Relaxed structures: Fm-3m Mg2Si(110) on Fd-3m Bi2Sn2O7(110)

3 cells of Mg2Si(110) on 1 of Bi2Sn2O7(110), with [1-1-2] along [1-10]; the film is strained by −3.1% and −3.1% in the plane and +1.5% along its normal. The learned potential PET-MAD placed the film on the substrate, for up to three pairs of terminations. DFT then relaxed up to 6 Å on each side of the interface, with the rest of the substrate held and the rest of the film rigid, and the same atoms of each slab alone.

The interface (20 Bi, 60 Mg, 70 O, 30 Si and 20 Sn atoms), relaxed in r2SCAN+rVV10:
200
Lattice="7.5026 0 0 0 10.6103 0 0 0 56" pbc="T T F"
O 1.162 7.92 7.228
O 5.667 8.4 7.298
Bi 3.982 9.717 7.614
Sn 7.355 9.354 7.781
O 1.327 0.117 7.978
O 5.915 0.245 8.041
Bi 1.624 6.994 9.052
O 3.705 0.93 9.173
O 3.426 8.52 9.287
O 4.085 4.672 9.504
Sn 1.729 1.243 9.582
O 7.471 2.264 9.602
O 7.377 5.555 9.648
O 0.13 8.498 9.613
Sn 5.66 1.369 9.693
Bi 5.396 6.329 9.727
O 2.171 2.694 10.979
O 5.955 10.568 11.088
O 5.252 2.572 11.226
O 1.603 10.588 11.151
Bi 0.252 4.082 11.317
Sn 3.759 3.959 11.387
Bi 3.635 9.12 11.519
Sn 7.491 9.263 11.498
O 2.199 5.226 11.832
O 5.225 5.378 11.767
O 1.601 8.015 11.84
O 5.96 7.955 11.807
O 3.751 0 13.326
Bi 1.876 1.326 13.326
Bi 5.627 1.326 13.326
O 0 2.653 13.326
O 3.751 3.116 13.326
O 0 5.769 13.326
Sn 1.876 6.631 13.326
Sn 5.627 6.631 13.326
O 3.751 7.494 13.326
O 0 10.147 13.326
O 2.203 5.305 14.874
O 5.299 5.305 14.874
O 1.548 7.958 14.874
O 5.955 7.958 14.874
Bi 0 3.979 15.202
Sn 3.751 3.979 15.202
Sn 0 9.284 15.202
Bi 3.751 9.284 15.202
O 1.548 0 15.53
O 5.955 0 15.53
O 2.203 2.653 15.53
O 5.299 2.653 15.53
O 3.751 0.463 17.078
Sn 1.876 1.326 17.078
Sn 5.627 1.326 17.078
O 0 2.189 17.078
O 3.751 4.842 17.078
O 0 5.305 17.078
Bi 1.876 6.631 17.078
Bi 5.627 6.631 17.078
O 3.751 7.958 17.078
O 0 8.421 17.078
O 1.548 0 18.625
O 5.955 0 18.625
O 2.203 2.653 18.625
O 5.299 2.653 18.625
Bi 0 3.979 18.953
Sn 3.751 3.979 18.953
Sn 0 9.284 18.953
Bi 3.751 9.284 18.953
O 2.203 5.305 19.281
O 5.299 5.305 19.281
O 1.548 7.958 19.281
O 5.955 7.958 19.281
O 3.788 0.025 20.821
Bi 5.77 1.092 20.788
Bi 2.053 1.543 20.786
O 3.597 3.189 20.84
O 7.491 5.763 20.757
Sn 1.838 6.619 20.836
Sn 5.618 6.612 20.802
O 3.732 7.455 20.845
O 7.396 10.086 20.848
O 0.06 2.734 20.952
O 5.279 5.251 22.325
O 1.47 7.99 22.348
O 2.189 5.34 22.441
O 6.055 7.815 22.393
Sn 3.716 4 22.748
Bi 7.295 3.893 22.815
Bi 3.438 9.149 22.798
Sn 7.417 9.271 22.761
O 5.893 0.021 22.877
O 2.288 2.547 23.016
O 5.301 2.734 23.026
O 1.507 10.396 23.283
O 7.484 1.946 24.289
O 3.84 7.574 24.339
Sn 5.49 1.266 24.395
Bi 5.773 6.778 24.41
O 3.72 0.358 24.495
Sn 1.935 1.3 24.548
O 3.578 4.63 24.685
Bi 2.082 6.066 24.691
O 6.854 8.722 24.701
O 0.124 4.736 25.208
Mg 7.311 2.946 26.028
O 5.484 2.16 26.118
O 1.722 1.999 26.437
Bi 2.629 8.903 26.764
Sn 6.918 9.214 26.775
O 6.465 7.155 26.897
O 2.012 5.507 27.127
Mg 7.496 5.508 27.119
Mg 2.285 3.605 27.75
Mg 5.147 1.954 28.036
Mg 0.996 0.916 28.053
Si 2.534 6.715 28.215
Si 4.674 9.931 28.229
Mg 5.149 7.234 28.358
Si 7.305 3.308 28.596
Si 3.492 3.093 30.272
Mg 0.966 7.541 30.381
Mg 3.406 0.427 30.465
Si 0.89 10.228 30.466
Mg 5.965 4.052 30.609
Mg 3.49 5.749 30.571
Mg 5.924 9.277 30.589
Mg 0.953 2.306 30.686
Si 5.99 6.658 30.721
Mg 4.649 2.257 32.737
Mg 2.122 9.335 32.749
Mg 7.174 0.482 32.796
Mg 2.188 4.02 32.802
Si 2.182 6.668 32.779
Mg 4.675 7.562 32.848
Si 4.64 10.229 32.792
Si 7.171 3.137 32.878
Mg 7.194 5.795 32.863
Mg 3.433 0.472 35.077
Mg 0.908 2.258 35.078
Si 3.419 3.134 35.078
Mg 5.933 4.009 35.077
Mg 3.409 5.795 35.078
Si 5.92 6.671 35.078
Mg 0.932 7.546 35.077
Mg 5.91 9.332 35.078
Si 0.918 10.207 35.078
Mg 7.184 0.472 37.346
Mg 4.659 2.258 37.346
Si 7.171 3.134 37.346
Mg 2.182 4.009 37.346
Mg 7.16 5.795 37.346
Si 2.169 6.671 37.346
Mg 4.683 7.546 37.346
Mg 2.159 9.332 37.346
Si 4.67 10.207 37.346
Mg 3.433 0.472 39.614
Mg 0.908 2.258 39.615
Si 3.419 3.134 39.615
Mg 5.933 4.009 39.614
Mg 3.409 5.795 39.615
Si 5.92 6.671 39.615
Mg 0.932 7.546 39.614
Mg 5.91 9.332 39.615
Si 0.918 10.207 39.615
Mg 7.184 0.472 41.883
Mg 4.659 2.258 41.883
Si 7.171 3.134 41.883
Mg 2.182 4.009 41.883
Mg 7.16 5.795 41.883
Si 2.169 6.671 41.883
Mg 4.683 7.546 41.883
Mg 2.159 9.332 41.883
Si 4.67 10.207 41.883
Mg 3.433 0.472 44.151
Mg 0.908 2.258 44.152
Si 3.419 3.134 44.152
Mg 5.933 4.009 44.151
Mg 3.409 5.795 44.152
Si 5.92 6.671 44.152
Mg 0.932 7.546 44.151
Mg 5.91 9.332 44.152
Si 0.918 10.207 44.152
Mg 7.205 0.457 46.436
Mg 4.639 2.272 46.436
Si 7.173 3.134 46.442
Mg 2.203 3.994 46.436
Mg 7.14 5.809 46.436
Si 2.171 6.67 46.442
Mg 4.704 7.53 46.436
Mg 2.138 9.345 46.436
Si 4.672 10.207 46.442
Mg 3.35 0.526 48.599
Mg 0.987 2.2 48.599
Mg 5.851 4.062 48.599
Mg 3.488 5.737 48.599
Mg 0.849 7.599 48.599
Mg 5.989 9.274 48.599
Si 3.416 3.13 48.723
Si 5.917 6.666 48.723
Si 0.915 10.203 48.723

The strained slab of Fm-3m Mg2Si(110) alone (60 Mg and 30 Si atoms), relaxed in r2SCAN+rVV10:
90
Lattice="7.5026 0 0 0 10.6103 0 0 0 33.6" pbc="T T F"
Si 6.959 3.146 6.548
Si 1.958 6.683 6.548
Si 4.459 10.219 6.548
Mg 6.889 0.545 6.661
Mg 4.529 2.211 6.662
Mg 1.887 4.081 6.661
Mg 7.029 5.748 6.662
Mg 4.388 7.618 6.662
Mg 2.028 9.284 6.661
Mg 3.241 0.471 8.847
Mg 0.673 2.285 8.847
Si 3.208 3.146 8.82
Mg 5.742 4.008 8.847
Mg 3.175 5.821 8.847
Si 5.709 6.683 8.82
Mg 0.741 7.545 8.847
Mg 5.676 9.358 8.847
Si 0.707 10.22 8.819
Mg 6.966 0.492 11.123
Mg 4.45 2.265 11.124
Si 6.958 3.147 11.135
Mg 1.964 4.029 11.123
Mg 6.951 5.802 11.124
Si 1.957 6.684 11.135
Mg 4.465 7.565 11.123
Mg 1.949 9.339 11.123
Si 4.458 10.22 11.135
Mg 3.219 0.486 13.386
Mg 0.695 2.272 13.386
Si 3.206 3.148 13.386
Mg 5.72 4.023 13.386
Mg 3.196 5.809 13.386
Si 5.707 6.685 13.386
Mg 0.718 7.56 13.386
Mg 5.696 9.345 13.386
Si 0.705 10.221 13.386
Mg 6.97 0.486 15.654
Mg 4.446 2.272 15.655
Si 6.957 3.148 15.655
Mg 1.968 4.023 15.654
Mg 6.947 5.809 15.655
Si 1.955 6.685 15.655
Mg 4.469 7.56 15.654
Mg 1.945 9.345 15.655
Si 4.456 10.221 15.655
Mg 3.219 0.486 17.923
Mg 0.695 2.272 17.923
Si 3.206 3.148 17.924
Mg 5.72 4.023 17.923
Mg 3.196 5.809 17.923
Si 5.707 6.685 17.924
Mg 0.718 7.56 17.923
Mg 5.696 9.345 17.923
Si 0.705 10.221 17.924
Mg 6.97 0.486 20.191
Mg 4.446 2.272 20.192
Si 6.957 3.148 20.192
Mg 1.968 4.023 20.191
Mg 6.947 5.809 20.192
Si 1.955 6.685 20.192
Mg 4.469 7.56 20.191
Mg 1.945 9.345 20.192
Si 4.456 10.221 20.192
Mg 3.219 0.486 22.46
Mg 0.695 2.272 22.46
Si 3.206 3.148 22.461
Mg 5.72 4.023 22.46
Mg 3.196 5.809 22.46
Si 5.707 6.685 22.461
Mg 0.718 7.56 22.46
Mg 5.696 9.345 22.46
Si 0.705 10.221 22.461
Mg 6.991 0.471 24.745
Mg 4.426 2.286 24.745
Mg 1.989 4.008 24.745
Mg 6.926 5.822 24.745
Mg 4.49 7.544 24.745
Mg 1.925 9.359 24.745
Si 6.959 3.147 24.75
Si 1.957 6.684 24.75
Si 4.458 10.221 24.75
Mg 3.136 0.54 26.908
Mg 0.773 2.214 26.907
Mg 5.637 4.076 26.908
Mg 3.274 5.751 26.907
Mg 0.636 7.613 26.908
Mg 5.775 9.288 26.907
Si 3.202 3.143 27.032
Si 5.703 6.68 27.032
Si 0.701 10.217 27.032
